Relaxed crystal structures

CoSb2 (P21/c), relaxed in r2SCAN:
{"group": "P2_1/c", "cell": {"a": 12.253, "b": 6.386, "c": 6.438, "beta": 106.5}, "sites": [["Co", "2a", 0, 0, 0], ["Co", "4e", 0.2363, 0.9955, 0.3652], ["Co", "2b", 0.5, 0, 0], ["Sb", "4e", 0.0502, 0.8559, 0.3811], ["Sb", "4e", 0.1948, 0.1468, 0.9901], ["Sb", "4e", 0.3046, 0.636, 0.2705], ["Sb", "4e", 0.4402, 0.1383, 0.3333]]}

CoSb2 (P21/c), relaxed in r2SCAN:
{"group": "P2_1/c", "cell": {"a": 6.799, "b": 5.561, "c": 7.231, "beta": 118.07}, "sites": [["Co", "4e", 0.2334, 0.0017, 0.0033], ["Sb", "4e", 0.073, 0.6933, 0.1472], ["Sb", "4e", 0.5687, 0.7097, 0.1361]]}

CoSb2 (P21212), relaxed in r2SCAN:
{"group": "P2_12_12", "cell": {"a": 5.581, "b": 6.385, "c": 6.77}, "sites": [["Co", "2a", 0, 0, 0.8904], ["Co", "2a", 0, 0, 0.3596], ["Sb", "4c", 0.6943, 0.1452, 0.125], ["Sb", "4c", 0.7068, 0.1379, 0.6254]]}
